Relaxed surfaces of UCdO4 (Cmmm)

Miller indices refer to the conventional cell with roughly a = 7.0 Å, b = 6.9 Å, c = 3.5 Å. A slab's termination, or an adsorbate's site, needn't be the most stable one. Unless it was free, the lattice is the bulk crystal's, which may come from another functional.

A (111) slab (5 Cd, 20 O and 5 U atoms), relaxed in r2SCAN:
30
Lattice="4.9256 0 0 0.1321 6.0563 0 0 0 28.7226" pbc="T T F"
O 3.939 0.519 7.92
O 3.515 3.25 7.869
U 4.843 2.077 8.613
Cd 2.608 5.089 8.705
O 1.322 0.916 9.369
O 0.873 3.801 9.453
O 4.017 2.388 10.635
O 3.532 5.232 10.758
Cd 2.366 1.098 11.461
U 4.933 4.107 11.501
O 1.385 2.985 12.291
O 0.899 5.851 12.387
O 4.048 4.389 13.472
O 3.416 1.204 13.558
U 4.793 0.103 14.361
Cd 2.397 3.132 14.361
O 1.377 5.059 15.165
O 0.746 1.874 15.25
O 3.894 0.412 16.336
O 3.409 3.278 16.432
U 4.787 2.157 17.222
Cd 2.427 5.166 17.262
O 1.261 1.032 17.964
O 0.776 3.876 18.088
O 3.921 2.463 19.27
O 3.472 5.348 19.354
Cd 2.185 1.174 20.018
U 4.876 4.186 20.109
O 0.854 5.744 20.803
O 1.279 3.013 20.854

A (131) slab (6 Cd, 24 O and 6 U atoms), relaxed in r2SCAN:
36
Lattice="6.0578 0 0 2.0597 7.6169 0 0 0 27.8343" pbc="T T F"
O 5.034 6.9 7.693
O 5.664 4.526 8.884
U 5.908 6.476 9.202
Cd 5.043 2.617 9.471
O 0.745 1.312 9.58
O 3.639 1.015 9.817
O 4.151 6.646 10.576
O 7.061 6.197 10.766
U 1.844 1.104 11.097
Cd 2.854 4.987 11.284
O 4.547 3.538 11.492
O 1.468 3.235 11.601
O 6.089 1.263 12.387
O 2.924 0.869 12.694
Cd 6.83 7.139 12.925
U 5.823 3.306 12.963
O 2.614 5.807 13.366
O 5.522 5.388 13.502
O 4.125 3.442 14.332
O 0.975 3.024 14.468
Cd 2.816 1.692 14.909
U 3.824 5.524 14.872
O 4.663 0.345 15.14
O 3.558 7.567 15.447
O 2.121 5.595 16.233
O 5.1 5.292 16.342
Cd 6.793 3.844 16.55
U 5.743 0.109 16.737
O 2.586 2.633 17.068
O 5.496 2.185 17.259
O 3.948 0.199 18.018
O 2.844 7.519 18.254
Cd 4.604 6.213 18.364
U 3.739 2.355 18.632
O 3.983 4.305 18.95
O 4.613 1.93 20.141

A (010) slab (5 Cd, 20 O and 5 U atoms), relaxed in r2SCAN:
30
Lattice="3.5264 0 0 0 7.0586 0 0 0 33.0524" pbc="T T F"
O 0 0 7.79
U 0 0 9.569
O 1.763 1.398 9.584
O 1.763 5.66 9.584
Cd 1.763 3.529 9.811
O 0 3.529 11.182
O 0 0 11.526
Cd 1.763 0 13.02
O 1.763 2.264 13.118
U 0 3.529 13.133
O 1.763 4.794 13.118
O 0 0 14.577
O 0 3.529 15.067
U 0 0 16.526
O 1.763 1.273 16.526
Cd 1.763 3.529 16.526
O 1.763 5.786 16.526
O 0 3.529 17.986
O 0 0 18.476
O 1.763 2.264 19.934
U 0 3.529 19.919
O 1.763 4.794 19.934
Cd 1.763 0 20.032
O 0 0 21.527
O 0 3.529 21.871
Cd 1.763 3.529 23.241
U 0 0 23.484
O 1.763 1.398 23.468
O 1.763 5.66 23.468
O 0 0 25.263

A (310) slab (10 Cd, 40 O and 10 U atoms), relaxed in r2SCAN:
60
Lattice="7.0527 0 0 0 10.8951 0 0 0 26.7282" pbc="T T F"
O 1.763 1.572 7.604
O 5.29 1.617 7.629
O 0.023 3.851 7.962
O 3.503 3.851 7.962
Cd 5.29 4.825 8.566
U 0.02 2.066 8.673
U 3.506 2.066 8.673
O 3.541 0.197 9.385
O 7.038 0.197 9.385
O 5.29 2.705 9.941
O 1.763 2.51 9.954
O 5.29 6.365 9.977
O 1.763 6.362 10.125
Cd 1.763 9.946 10.076
Cd 5.29 9.91 10.085
O 0.012 8.555 10.546
O 3.515 8.555 10.546
U 0.024 6.728 11.258
U 3.502 6.728 11.258
O 0 4.844 11.765
O 3.526 4.844 11.765
Cd 1.763 3.379 12.046
Cd 5.29 3.351 12.093
O 1.763 10.635 12.187
O 5.29 10.658 12.175
O 5.29 7.131 12.424
O 1.763 7.152 12.49
O 0.016 1.992 12.668
O 3.51 1.992 12.668
U 0 0.179 13.364
U 3.526 0.179 13.364
O 3.543 9.261 14.06
O 7.036 9.261 14.06
O 5.29 4.102 14.238
O 1.763 4.122 14.304
O 5.29 0.619 14.541
O 1.763 0.596 14.553
Cd 1.763 7.902 14.635
Cd 5.29 7.875 14.682
O 0 6.41 14.964
O 3.527 6.41 14.964
U 3.55 4.526 15.47
U 7.029 4.526 15.47
O 3.538 2.698 16.182
O 7.041 2.698 16.182
Cd 1.763 1.343 16.644
O 5.29 4.892 16.603
Cd 5.29 1.307 16.653
O 1.763 4.889 16.751
O 1.763 8.549 16.788
O 5.29 8.744 16.775
O 0.014 0.161 17.343
O 3.512 0.161 17.343
U 3.547 9.187 18.055
U 7.032 9.187 18.055
Cd 1.763 6.428 18.162
O 3.549 7.402 18.766
O 7.03 7.402 18.766
O 1.763 9.636 19.1
O 5.29 9.682 19.124

A (130) slab (10 Cd, 40 O and 10 U atoms), relaxed in r2SCAN:
60
Lattice="7.0527 0 0 0 11.1315 0 0 0 26.3137" pbc="T T F"
O 1.763 6.254 8.044
O 5.29 6.547 8.021
O 3.548 9.064 8.52
O 7.032 9.064 8.52
Cd 1.763 4.272 8.983
U 3.549 7.173 9.063
U 7.03 7.173 9.063
O 0.103 2.843 9.223
O 3.423 2.843 9.223
Cd 5.29 10.018 9.849
Cd 1.763 10.026 9.883
O 1.763 7.755 10.077
O 5.29 7.695 10.192
O 0.063 5.644 10.351
O 3.463 5.644 10.351
O 1.763 0.968 10.527
O 5.29 0.979 10.467
U 3.531 2.194 10.993
U 7.048 2.194 10.993
O 3.54 9.685 11.335
O 7.039 9.685 11.335
O 1.763 3.436 11.421
O 5.29 3.376 11.456
Cd 5.29 5.614 11.932
Cd 1.763 5.642 12.069
O 0.017 1.584 12.847
O 3.51 1.584 12.847
O 1.763 7.791 12.772
O 5.29 7.787 12.81
U 0 9.01 13.157
U 3.526 9.01 13.157
O 3.543 5.305 13.466
O 7.036 5.305 13.466
O 1.763 10.234 13.503
O 5.29 10.23 13.542
Cd 5.29 1.248 14.245
Cd 1.763 1.275 14.382
O 1.763 3.514 14.858
O 5.29 3.454 14.893
O 0.014 8.336 14.979
O 3.513 8.336 14.979
U 0.004 4.695 15.32
U 3.522 4.695 15.32
O 1.763 5.91 15.846
O 5.29 5.921 15.787
O 3.589 1.246 15.963
O 6.99 1.246 15.963
O 1.763 10.326 16.122
O 5.29 10.266 16.237
Cd 5.29 7.995 16.43
Cd 1.763 8.003 16.465
O 3.629 4.047 17.091
O 6.95 4.047 17.091
Cd 5.29 2.617 17.331
U 0.023 10.848 17.251
U 3.504 10.848 17.251
O 0.021 8.957 17.793
O 3.505 8.957 17.793
O 1.763 0.342 18.292
O 5.29 0.635 18.27

A (311) slab (6 Cd, 24 O and 6 U atoms), relaxed in r2SCAN:
36
Lattice="6.0578 0 0 -1.8448 7.5002 0 0 0 25.897" pbc="T T F"
O 1.141 3.918 7.66
U 2.088 2.27 8.212
O 3.784 3.325 8.194
O 0.521 1.24 8.431
Cd 1.167 5.903 8.42
O 3.213 0.556 8.519
O 3.109 5.852 9.55
Cd 5.024 0.602 9.985
O -0.197 5.558 10.107
O 2.349 3.094 10.242
U 4.119 4.295 10.159
O 5.176 2.769 10.723
O 0.765 0.462 11.534
O 3.647 0.212 11.863
Cd 1.045 2.722 11.996
O 4.353 5.197 12.107
U 0.042 6.488 12.093
O 1.157 4.984 12.587
O 2.942 2.656 13.31
U 4.056 1.152 13.804
O -0.255 2.443 13.79
Cd 3.054 4.918 13.901
O 0.451 7.429 14.034
O 3.334 7.178 14.363
O -1.078 4.871 15.174
U -0.02 3.345 15.738
O 1.75 4.546 15.655
O 4.296 2.082 15.79
Cd -0.925 7.038 15.912
O 0.989 1.788 16.347
O 0.886 7.084 17.378
Cd 2.931 1.737 17.477
O 3.578 6.401 17.466
O 0.315 4.315 17.703
U 2.01 5.37 17.685
O 2.958 3.722 18.237

A (110) slab (6 Cd, 24 O and 6 U atoms), relaxed in r2SCAN:
36
Lattice="4.9256 0 0 0 7.0527 0 0 0 30.1914" pbc="T T F"
Cd 2.232 5.29 8.445
O 1.292 0.106 8.638
O 1.292 3.42 8.638
O 4.161 5.29 9.208
O 4.085 1.763 9.443
U 0.116 0.047 10.161
U 0.116 3.479 10.161
O 1.172 5.29 10.893
O 1.081 1.763 11.069
O 3.747 3.564 11.608
O 3.747 7.015 11.608
Cd 2.681 1.763 12.625
Cd 2.638 5.29 12.647
O 1.601 3.53 13.682
O 1.601 7.049 13.682
O 4.263 1.763 14.224
O 4.265 5.29 14.232
U 0.264 0 15.096
U 0.264 3.526 15.096
O 1.189 1.763 15.959
O 1.191 5.29 15.968
O 3.853 0.003 16.51
O 3.853 3.523 16.51
Cd 2.816 1.763 17.545
Cd 2.773 5.29 17.566
O 1.707 0.038 18.583
O 1.707 3.488 18.583
O 4.373 5.29 19.122
O 4.282 1.763 19.298
U 0.413 3.573 20.031
U 0.413 7.006 20.031
O 1.369 5.29 20.749
O 1.293 1.763 20.983
O 4.162 3.633 21.553
O 4.162 6.947 21.553
Cd 3.222 1.763 21.747
